Relaxed structures: P-4m2 Si3Ge(110) [diamond structure (100)] on Fd-3m Si(110)

2 cells of Si3Ge(110) on 3 of Si(110), with [1-10] along [001]; the film is strained by +4.8% and −0.7% in the plane and −1.6% along its normal. The learned potential PET-MAD placed the film on the substrate, for up to three pairs of terminations. DFT then relaxed up to 6 Å on each side of the interface, with the rest of the substrate held and the rest of the film rigid, and the same atoms of each slab alone.

The interface (Ge18H14Si126), relaxed in r2SCAN+rVV10:
158
Lattice="0 5.431 0 -11.5209 0 0 0 0 64" pbc="T T F"
H -11.513 2.223 7.685
H -7.673 2.223 7.685
H -3.832 2.223 7.685
H -9.589 4.58 7.684
H -5.749 4.58 7.684
H -1.909 4.58 7.684
Si -9.593 0.02 8.9
Si -5.753 0.02 8.9
Si -1.913 0.02 8.9
Si -11.513 1.355 8.901
Si -7.672 1.355 8.901
Si -3.832 1.355 8.901
Si -11.515 2.723 10.801
Si -7.675 2.723 10.801
Si -3.834 2.723 10.801
Si -9.594 4.077 10.799
Si -5.754 4.077 10.799
Si -1.914 4.077 10.799
Si -9.599 0.004 12.714
Si -5.758 0.004 12.714
Si -1.918 0.004 12.714
Si -11.517 1.359 12.713
Si -7.677 1.359 12.713
Si -3.836 1.359 12.713
Si -7.681 2.716 14.628
Si -3.84 2.716 14.628
Si 0 2.716 14.628
Si -9.601 4.073 14.628
Si -5.76 4.073 14.628
Si -1.92 4.073 14.628
Si -9.601 0 16.548
Si -5.76 0 16.548
Si -1.92 0 16.548
Si -7.681 1.358 16.548
Si -3.84 1.358 16.548
Si 0 1.358 16.548
Si -7.681 2.716 18.468
Si -3.84 2.716 18.468
Si 0 2.716 18.468
Si -9.601 4.073 18.468
Si -5.76 4.073 18.468
Si -1.92 4.073 18.468
Si -9.601 0 20.388
Si -5.76 0 20.388
Si -1.92 0 20.388
Si -7.681 1.358 20.388
Si -3.84 1.358 20.388
Si 0 1.358 20.388
Si -7.681 2.716 22.308
Si -3.84 2.716 22.308
Si 0 2.716 22.308
Si -9.601 4.073 22.308
Si -5.76 4.073 22.308
Si -1.92 4.073 22.308
Si -9.601 0 24.228
Si -5.76 0 24.228
Si -1.92 0 24.228
Si -7.681 1.358 24.228
Si -3.84 1.358 24.228
Si 0 1.358 24.228
Si -7.715 2.723 26.122
Si -3.841 2.737 26.119
Si -5.769 4.049 26.116
Si -1.894 4.064 26.122
Si -11.501 2.681 26.22
Si -9.628 4.104 26.222
Si -1.942 0.046 27.979
Si -7.675 1.312 27.98
Si -3.876 1.39 28.021
Si -5.746 5.389 28.022
Si -0.006 1.394 28.253
Si -9.602 5.389 28.257
Si -7.598 2.558 29.928
Si -2.027 4.209 29.914
Si -3.795 2.608 30.052
Si -5.833 4.163 30.051
Si -0.101 2.856 30.219
Si -9.505 3.95 30.251
Si -2.739 0.541 31.358
Si -6.896 0.765 31.357
Ge -0.805 1.777 32.32
Si -8.792 5.003 32.322
Ge -5.726 2.364 32.851
Si -3.852 4.451 32.855
Si -10.525 0.684 33.637
Si -1.995 3.315 33.832
Si -7.678 3.465 33.822
Si -4.767 0.671 34.224
Si -9.164 2.063 35.107
Ge -0.444 4.732 35.1
Si -3.259 2.017 35.377
Ge -6.365 4.78 35.369
Si -10.541 3.393 36.537
Si -1.861 0.628 36.608
Si -7.799 0.752 36.608
Si -4.784 3.397 36.609
Si -9.125 4.757 37.932
Si -3.364 4.757 37.932
Ge -6.245 2.041 37.959
Ge -0.484 2.041 37.959
Si -10.533 0.666 39.291
Si -4.772 0.666 39.291
Si -7.717 3.417 39.291
Si -1.957 3.417 39.291
Si -9.125 2.042 40.623
Si -3.364 2.042 40.623
Ge -6.245 4.756 40.65
Ge -0.484 4.756 40.65
Si -7.717 0.701 41.982
Si -1.957 0.701 41.982
Si -10.533 3.381 41.983
Si -4.772 3.381 41.983
Ge -6.245 2.041 43.341
Ge -0.484 2.041 43.341
Si -9.125 4.757 43.315
Si -3.364 4.757 43.315
Si -10.533 0.666 44.674
Si -4.772 0.666 44.674
Si -7.717 3.417 44.673
Si -1.957 3.417 44.673
Si -9.125 2.042 46.006
Si -3.364 2.042 46.006
Ge -6.245 4.756 46.032
Ge -0.484 4.756 46.032
Si -7.717 0.701 47.364
Si -1.957 0.701 47.364
Si -10.533 3.381 47.365
Si -4.772 3.381 47.365
Ge -6.245 2.041 48.723
Ge -0.484 2.041 48.723
Si -9.125 4.757 48.697
Si -3.364 4.757 48.697
Si -10.529 0.673 50.063
Si -4.769 0.673 50.063
Si -7.717 3.412 50.052
Si -1.957 3.412 50.052
Si -9.113 2.047 51.393
Si -3.353 2.047 51.393
Ge -6.254 4.756 51.411
Ge -0.493 4.756 51.411
Si -10.54 3.382 52.735
Si -4.779 3.382 52.735
Si -7.705 0.708 52.77
Si -1.945 0.708 52.77
Si -9.183 4.8 54.045
Si -3.423 4.8 54.045
Ge -6.165 1.986 54.1
Ge -0.405 1.986 54.1
H -8.395 3.937 54.962
H -2.635 3.937 54.962
H -6.918 2.882 55.081
H -1.157 2.882 55.081
Si -10.534 0.642 55.437
Si -4.773 0.642 55.437
H -9.716 1.54 56.299
H -3.955 1.54 56.299
H -11.342 5.184 56.316
H -5.581 5.184 56.316

The strained slab of P-4m2 Si3Ge(110) [diamond structure (100)] alone (Ge18H8Si54), relaxed in r2SCAN+rVV10:
80
Lattice="0 5.431 0 -11.5209 0 0 0 0 38.4" pbc="T T F"
Ge -4.79 2.298 6.999
Si -2.814 0.877 7.2
Ge -0.689 1.941 7.547
Si -8.578 5.277 7.68
Si -3.649 4.298 7.923
Si -6.854 1.51 8.081
Si -10.492 0.713 8.94
Si -7.781 3.487 9.047
Si -1.927 3.276 9.149
Si -4.741 0.643 9.167
Si -9.23 2.122 10.412
Ge -0.436 4.762 10.376
Ge -6.283 4.677 10.534
Si -3.347 2.003 10.562
Si -1.914 0.637 11.818
Si -7.773 0.725 11.772
Si -10.577 3.42 11.831
Si -4.761 3.365 11.871
Ge -6.256 2.032 13.192
Ge -0.496 2.032 13.192
Si -9.136 4.749 13.165
Si -3.376 4.749 13.165
Si -10.544 0.657 14.524
Si -4.784 0.657 14.524
Si -7.729 3.408 14.524
Si -1.968 3.408 14.524
Si -9.136 2.033 15.856
Si -3.376 2.033 15.856
Ge -6.256 4.747 15.883
Ge -0.496 4.747 15.883
Si -7.729 0.693 17.215
Si -1.968 0.693 17.215
Si -10.544 3.373 17.215
Si -4.784 3.373 17.215
Si -9.136 4.749 18.547
Si -3.376 4.749 18.547
Ge -6.256 2.032 18.574
Ge -0.496 2.032 18.574
Si -10.544 0.657 19.907
Si -4.784 0.657 19.907
Si -7.729 3.408 19.906
Si -1.968 3.408 19.906
Si -9.136 2.033 21.239
Si -3.376 2.033 21.239
Ge -6.256 4.747 21.265
Ge -0.496 4.747 21.265
Si -7.729 0.693 22.597
Si -1.968 0.693 22.597
Si -10.544 3.373 22.598
Si -4.784 3.373 22.598
Si -9.136 4.749 23.93
Si -3.376 4.749 23.93
Ge -6.256 2.032 23.956
Ge -0.496 2.032 23.956
Si -10.541 0.665 25.296
Si -4.78 0.665 25.296
Si -7.729 3.404 25.285
Si -1.968 3.404 25.285
Si -9.125 2.038 26.626
Si -3.364 2.038 26.626
Ge -6.266 4.748 26.644
Ge -0.505 4.748 26.644
Si -7.717 0.7 28.003
Si -1.957 0.7 28.003
Si -10.552 3.374 27.968
Si -4.791 3.374 27.968
Ge -6.177 1.977 29.333
Ge -0.416 1.977 29.333
Si -9.195 4.792 29.278
Si -3.434 4.792 29.278
H -8.407 3.929 30.195
H -2.647 3.929 30.195
H -6.93 2.874 30.314
H -1.169 2.874 30.314
Si -10.546 0.634 30.67
Si -4.785 0.634 30.67
H -9.727 1.532 31.532
H -3.967 1.532 31.532
H -11.354 5.176 31.549
H -5.593 5.176 31.549
